Relaxed point defects in ZnGaGeN3 (Cc)

Each is one defect in a periodic cell, named by the atoms that it adds and removes. Nearby atoms may have rearranged, and its site needn't be the most stable one. Unless it was free, the lattice is the bulk crystal's, which may come from another functional.

Ge in place of one Ga atom (Ga23Ge25N72Zn24, charge +1), relaxed in r2SCAN:
144
Lattice="9.5664 5.5282 -5.1469 9.5526 -5.5282 5.1881 0.0069 -11.0564 -5.1675" pbc="T T T"
N 7.895 -6.364 -8.442
N 11.262 -6.441 -8.363
N 9.526 -3.784 -8.302
Ge 7.971 -4.607 -7.754
Ga 6.371 -7.383 -7.729
Zn 9.566 -7.393 -7.726
Ge 12.754 -7.371 -7.743
Ga 11.141 -4.623 -7.714
Zn 9.545 -1.873 -7.715
N 7.889 -10.218 -5.858
N 3.063 -7.435 -5.854
N 7.893 -4.689 -5.861
N 12.662 -1.925 -5.863
N 7.891 0.84 -5.859
N 17.456 -10.215 -5.837
N 1.696 -10.145 -5.801
N 11.257 -10.142 -5.778
N 12.676 -7.455 -5.847
N 6.477 -7.377 -5.789
N 16.066 -7.382 -5.771
N 11.255 -4.616 -5.779
N 6.477 -1.851 -5.79
N 11.259 0.907 -5.79
N 4.735 -10.015 -5.727
N 14.303 -10.033 -5.701
N 9.52 -7.27 -5.712
N 4.744 -4.509 -5.726
N 14.301 -4.505 -5.702
N 9.523 -1.736 -5.719
N 9.52 3.785 -5.715
Ge 3.181 -9.231 -5.17
Ge 12.75 -9.216 -5.163
Ge 7.973 -6.446 -5.169
Ge 12.746 -3.688 -5.162
Ge 7.968 -0.918 -5.17
Ga 6.364 -9.2 -5.146
Zn 9.56 -9.192 -5.143
Ga 15.922 -9.207 -5.124
Zn 4.809 -6.42 -5.146
Ga 11.141 -6.44 -5.135
Zn 14.349 -6.432 -5.133
Ga 6.369 -3.673 -5.145
Zn 9.562 -3.664 -5.138
Ga 11.139 -0.91 -5.129
Zn 9.561 1.862 -5.139
N 7.895 -11.894 -3.271
N 3.105 -9.132 -3.284
N 12.666 -9.135 -3.262
N 1.7 -6.44 -3.275
N 7.889 -6.364 -3.275
N 17.453 -6.365 -3.253
N 3.109 -3.605 -3.286
N 12.669 -3.6 -3.269
N 7.89 -0.838 -3.277
N 12.669 1.928 -3.268
N 11.248 -11.97 -3.201
N 6.475 -9.205 -3.206
N 16.034 -9.204 -3.186
N 11.256 -6.441 -3.195
N 6.475 -3.677 -3.206
N 16.034 -3.677 -3.183
N 11.255 -0.912 -3.194
N 6.474 1.852 -3.205
N 4.741 -12.079 -3.138
N 14.295 -12.081 -3.106
N 9.518 -9.312 -3.121
N 4.739 -6.553 -3.143
N 14.297 -6.556 -3.118
N 9.519 -3.787 -3.129
N 4.738 -1.024 -3.14
N 14.298 -1.023 -3.121
N 9.519 1.74 -3.129
Ga 6.362 -12.909 -2.567
Zn 9.557 -12.921 -2.585
Ge 12.739 -12.894 -2.596
Zn 4.784 -10.159 -2.565
Zn 14.341 -10.151 -2.554
Ge 7.964 -10.133 -2.589
Ga 11.134 -10.147 -2.579
Ge 3.202 -7.382 -2.599
Ga 6.367 -7.38 -2.56
Zn 9.559 -7.382 -2.563
Ge 12.743 -7.373 -2.578
Ga 1.577 -4.596 -2.57
Zn 4.786 -4.626 -2.564
Ge 7.968 -4.604 -2.585
Ga 11.14 -4.615 -2.553
Ge 17.523 -4.602 -2.56
Ga 6.361 -1.851 -2.562
Zn 9.558 -1.863 -2.56
Ge 3.187 -1.838 -2.595
Ge 12.748 -1.842 -2.577
Zn 4.782 0.902 -2.575
Ge 7.967 0.922 -2.587
Ga 11.141 0.914 -2.552
Zn 14.338 0.901 -2.551
Ga 15.916 -7.383 -2.539
Zn 14.335 -4.628 -2.549
Ga 15.918 -1.85 -2.541
N 7.887 -10.215 -0.691
N 12.649 -7.476 -0.683
N 7.886 -4.691 -0.69
N 3.104 -1.926 -0.702
N 12.666 -1.928 -0.68
N 11.256 -10.198 -0.601
N 6.469 -7.379 -0.623
N 11.251 -4.618 -0.61
N 4.735 -4.506 -0.557
N 6.468 -1.847 -0.621
N 16.029 -1.849 -0.6
N 9.557 -12.767 -0.529
N 9.514 -7.273 -0.546
N 14.291 -4.509 -0.534
N 9.512 -1.743 -0.545
Zn 9.554 -14.747 0.026
Ge 7.958 -11.958 0.008
Ge 11.141 -11.969 0.027
Ga 6.348 -9.198 0.026
Zn 9.534 -9.182 0.029
Ge 12.76 -9.216 0.017
Zn 4.773 -6.428 0.016
Ge 7.96 -6.449 -0.003
Ga 11.13 -6.439 0.033
Zn 14.331 -6.433 0.035
Ge 3.185 -3.686 -0.015
Ga 6.353 -3.674 0.021
Zn 9.554 -3.667 0.025
Ge 12.741 -3.687 0.007
Ga 15.911 -3.674 0.043
Ga 1.572 -0.919 0.013
Zn 4.773 -0.896 0.014
Ge 7.962 -0.921 -0.006
Ga 11.132 -0.913 0.017
Zn 14.334 -0.901 0.037
Ge 17.522 -0.924 0.019
N 7.883 -6.364 1.893
N 12.66 -3.598 1.909
N 9.511 -9.317 2.033
N 11.248 -6.442 1.971
N 9.511 -3.784 2.046
N 6.467 -3.675 1.961
Zn 9.549 -7.386 2.608
Ge 7.956 -4.605 2.58
Ga 11.131 -4.62 2.612

Ga in place of one Ge atom (Ga25Ge23N72Zn24, charge -1), relaxed in r2SCAN:
144
Lattice="9.5664 5.5282 -5.1469 9.5526 -5.5282 5.1881 0.0069 -11.0564 -5.1675" pbc="T T T"
N 7.892 -6.363 -8.437
N 11.268 -6.441 -8.364
N 9.527 -3.788 -8.304
Ga 6.362 -7.383 -7.703
Zn 9.563 -7.395 -7.697
Ge 12.755 -7.37 -7.737
Ge 7.971 -4.6 -7.732
Ga 11.141 -4.619 -7.712
Zn 9.565 -1.871 -7.718
N 7.887 -10.223 -5.856
N 3.102 -7.459 -5.866
N 7.895 -4.644 -5.87
N 7.89 0.839 -5.855
N 11.266 -10.153 -5.775
N 17.449 -10.22 -5.834
N 1.694 -10.146 -5.797
N 12.694 -7.456 -5.844
N 6.431 -7.402 -5.798
N 16.04 -7.378 -5.766
N 11.259 -4.619 -5.774
N 12.667 -1.927 -5.842
N 6.468 -1.84 -5.782
N 11.257 0.912 -5.775
N 4.732 -10.051 -5.715
N 14.303 -10.036 -5.7
N 9.562 -7.302 -5.722
N 4.74 -4.505 -5.717
N 14.3 -4.505 -5.697
N 9.52 -1.738 -5.706
N 9.518 3.788 -5.709
Ge 3.189 -9.217 -5.177
Ge 12.751 -9.214 -5.157
Ga 7.972 -6.458 -5.162
Zn 4.802 -6.44 -5.151
Ga 6.379 -3.685 -5.153
Ge 12.744 -3.69 -5.158
Ge 7.967 -0.923 -5.166
Ga 6.352 -9.187 -5.149
Zn 9.564 -9.179 -5.137
Ga 15.92 -9.202 -5.121
Ga 11.129 -6.458 -5.141
Zn 14.344 -6.428 -5.124
Zn 9.539 -3.684 -5.142
Ga 11.136 -0.913 -5.13
Zn 9.559 1.864 -5.137
N 7.889 -11.895 -3.273
N 3.108 -9.13 -3.28
N 12.669 -9.13 -3.26
N 3.108 -3.602 -3.281
N 12.668 -3.602 -3.261
N 7.888 -0.841 -3.271
N 12.668 1.925 -3.26
N 11.253 -11.971 -3.19
N 6.471 -9.206 -3.199
N 16.031 -9.2 -3.19
N 1.692 -6.441 -3.211
N 7.892 -6.371 -3.21
N 11.26 -6.441 -3.19
N 17.449 -6.365 -3.249
N 6.475 -3.679 -3.202
N 16.033 -3.679 -3.178
N 11.254 -0.914 -3.191
N 6.473 1.847 -3.209
N 4.741 -12.081 -3.135
N 14.293 -12.08 -3.125
N 9.519 -9.32 -3.117
N 4.735 -6.551 -3.128
N 14.3 -6.551 -3.112
N 9.515 -3.788 -3.119
N 4.737 -1.025 -3.132
N 14.296 -1.025 -3.112
N 9.517 1.732 -3.133
Ga 6.361 -12.907 -2.557
Zn 9.557 -12.918 -2.556
Ge 12.747 -12.897 -2.57
Zn 4.78 -10.154 -2.567
Ge 7.963 -10.132 -2.585
Ge 3.187 -7.37 -2.591
Ga 6.372 -7.37 -2.558
Zn 9.543 -7.38 -2.565
Ge 12.744 -7.369 -2.572
Ga 1.581 -4.618 -2.568
Zn 4.785 -4.628 -2.569
Ge 7.963 -4.625 -2.578
Ga 11.133 -4.62 -2.553
Ge 17.524 -4.607 -2.559
Ga 6.361 -1.861 -2.561
Zn 9.555 -1.869 -2.556
Ge 3.186 -1.844 -2.591
Ge 12.743 -1.845 -2.571
Zn 4.783 0.901 -2.56
Ge 7.964 0.921 -2.581
Zn 14.343 -10.159 -2.542
Ga 11.138 -10.144 -2.547
Ga 15.919 -7.384 -2.533
Zn 14.335 -4.629 -2.544
Ga 15.92 -1.853 -2.537
Ga 11.135 0.912 -2.544
Zn 14.337 0.9 -2.544
N 7.881 -10.218 -0.685
N 12.662 -7.455 -0.675
N 7.884 -4.684 -0.671
N 3.1 -1.931 -0.698
N 12.661 -1.931 -0.678
N 11.25 -10.145 -0.605
N 6.464 -7.381 -0.604
N 11.249 -4.617 -0.606
N 6.469 -1.854 -0.618
N 16.031 -1.852 -0.599
N 9.512 -12.796 -0.542
N 9.514 -7.272 -0.532
N 4.733 -4.505 -0.549
N 14.291 -4.505 -0.531
N 9.514 -1.741 -0.539
Zn 9.553 -14.722 0.029
Ge 7.962 -11.977 0.002
Ga 11.134 -11.97 0.037
Ga 6.351 -9.201 0.027
Zn 9.554 -9.194 0.028
Ge 12.745 -9.216 0.011
Zn 4.772 -6.431 0.02
Ge 7.96 -6.449 0
Ga 11.131 -6.441 0.036
Zn 14.332 -6.429 0.043
Ge 3.18 -3.687 -0.008
Ga 6.355 -3.676 0.029
Zn 9.552 -3.665 0.03
Ge 12.74 -3.688 0.012
Ga 15.912 -3.675 0.047
Ga 1.572 -0.912 0.018
Zn 4.772 -0.907 0.021
Ge 7.959 -0.919 -0.002
Ga 11.134 -0.911 0.038
Zn 14.333 -0.903 0.038
Ge 17.519 -0.92 0.033
N 7.881 -6.366 1.899
N 12.661 -3.603 1.907
N 9.511 -9.317 2.045
N 11.248 -6.441 1.978
N 9.511 -3.788 2.046
N 6.467 -3.676 1.97
Zn 9.549 -7.39 2.613
Ge 7.958 -4.609 2.588
Ga 11.133 -4.616 2.622
